Relaxed structures: monolayer HfSe2 on Mg(10-10)

The learned potential PET-MAD placed the sheet on the contact. DFT then relaxed the sheet and the contact's outer planes.

The sheet on a slab of the contact (Hf8Mg48Se16), relaxed in r2SCAN+rVV10:
72
Lattice="0 6.5029 0 -15.0179 0 0 0 0 28.416" pbc="T T F"
Mg -12.515 0 6.908
Mg -7.509 0 6.908
Mg -2.503 0 6.908
Mg -12.515 3.252 6.908
Mg -7.509 3.252 6.908
Mg -2.503 3.252 6.908
Mg -10.012 1.626 7.689
Mg -5.006 1.626 7.689
Mg 0 1.626 7.689
Mg -10.012 4.877 7.689
Mg -5.006 4.877 7.689
Mg 0 4.877 7.689
Mg -12.515 1.626 9.648
Mg -7.509 1.626 9.648
Mg -2.503 1.626 9.648
Mg -12.515 4.877 9.648
Mg -7.509 4.877 9.648
Mg -2.503 4.877 9.648
Mg -10.012 0 10.471
Mg -5.006 0 10.471
Mg 0 0 10.471
Mg -10.012 3.252 10.471
Mg -5.006 3.252 10.471
Mg 0 3.252 10.471
Mg -12.515 0 12.384
Mg -7.509 0 12.384
Mg -2.503 0 12.384
Mg -12.515 3.252 12.384
Mg -7.509 3.252 12.384
Mg -2.503 3.252 12.384
Mg -10.012 1.626 13.283
Mg -5.006 1.626 13.283
Mg 0 1.626 13.283
Mg -10.012 4.877 13.283
Mg -5.006 4.877 13.283
Mg 0 4.877 13.283
Mg -12.526 1.622 15.132
Mg -7.506 1.621 15.069
Mg -12.502 4.875 15.116
Mg -2.502 4.874 15.078
Mg -2.486 1.61 15.181
Mg -7.515 4.861 15.189
Mg -10.021 0.014 15.995
Mg -15.006 3.275 15.982
Mg -5.011 3.228 16.096
Mg -4.99 6.485 16.067
Mg -10.015 3.24 16.17
Mg -15.007 6.499 16.19
Se -13.382 1.357 18.301
Se -9.621 1.355 18.329
Se -5.859 1.364 18.309
Se -2.103 1.367 18.314
Se -11.49 4.609 18.3
Se -7.747 4.621 18.316
Se -3.994 4.615 18.308
Se -0.233 4.605 18.334
Hf -7.732 0.247 19.958
Hf -11.527 0.261 19.952
Hf -3.962 0.29 19.954
Hf -0.238 0.31 19.96
Hf -13.346 3.506 19.953
Hf -5.888 3.548 19.954
Hf -2.125 3.498 19.958
Hf -9.612 3.56 19.958
Se -11.485 2.427 21.483
Se -7.745 2.43 21.474
Se -4.002 2.442 21.492
Se -0.229 2.451 21.497
Se -13.384 5.677 21.481
Se -9.625 5.702 21.495
Se -5.853 5.697 21.493
Se -2.106 5.681 21.476

The sheet on a slab of the contact (Hf8Mg60Se16), relaxed in r2SCAN+rVV10:
84
Lattice="0 6.5029 0 -15.0179 0 0 0 0 31.1591" pbc="T T F"
Mg -12.515 1.626 6.982
Mg -7.509 1.626 6.982
Mg -2.503 1.626 6.982
Mg -12.515 4.877 6.982
Mg -7.509 4.877 6.982
Mg -2.503 4.877 6.982
Mg -10.012 0 7.719
Mg -5.006 0 7.719
Mg 0 0 7.719
Mg -10.012 3.252 7.719
Mg -5.006 3.252 7.719
Mg 0 3.252 7.719
Mg -12.515 0 9.685
Mg -7.509 0 9.685
Mg -2.503 0 9.685
Mg -12.515 3.252 9.685
Mg -7.509 3.252 9.685
Mg -2.503 3.252 9.685
Mg -10.012 1.626 10.474
Mg -5.006 1.626 10.474
Mg 0 1.626 10.474
Mg -10.012 4.877 10.474
Mg -5.006 4.877 10.474
Mg 0 4.877 10.474
Mg -12.515 1.626 12.415
Mg -7.509 1.626 12.415
Mg -2.503 1.626 12.415
Mg -12.515 4.877 12.415
Mg -7.509 4.877 12.415
Mg -2.503 4.877 12.415
Mg -10.012 0 13.238
Mg -5.006 0 13.238
Mg 0 0 13.238
Mg -10.012 3.252 13.238
Mg -5.006 3.252 13.238
Mg 0 3.252 13.238
Mg -12.515 0 15.136
Mg -7.509 0 15.136
Mg -2.503 0 15.136
Mg -12.515 3.252 15.136
Mg -7.509 3.252 15.136
Mg -2.503 3.252 15.136
Mg -10.012 1.626 16.049
Mg -5.006 1.626 16.049
Mg 0 1.626 16.049
Mg -10.012 4.877 16.049
Mg -5.006 4.877 16.049
Mg 0 4.877 16.049
Mg -7.507 1.609 17.811
Mg -2.505 4.862 17.819
Mg -12.527 1.615 17.872
Mg -2.489 1.607 17.921
Mg -12.503 4.867 17.856
Mg -7.516 4.856 17.93
Mg -10.024 0.006 18.723
Mg -15.008 3.267 18.708
Mg -5.015 3.221 18.818
Mg -4.991 6.478 18.792
Mg -10.016 3.233 18.886
Mg -15.011 6.492 18.904
Se -13.379 1.359 21.001
Se -9.617 1.357 21.036
Se -5.863 1.365 21.017
Se -2.104 1.369 21.015
Se -11.49 4.611 21
Se -7.745 4.624 21.021
Se -3.99 4.617 21.011
Se -0.234 4.606 21.041
Hf -7.732 0.248 22.669
Hf -11.525 0.261 22.656
Hf -3.963 0.289 22.658
Hf -0.236 0.308 22.662
Hf -13.346 3.506 22.658
Hf -5.884 3.547 22.66
Hf -2.124 3.499 22.666
Hf -9.613 3.558 22.662
Se -11.483 2.43 24.187
Se -7.745 2.437 24.18
Se -4.002 2.443 24.197
Se -0.228 2.45 24.2
Se -13.384 5.68 24.184
Se -9.626 5.701 24.2
Se -5.85 5.698 24.199
Se -2.104 5.686 24.18
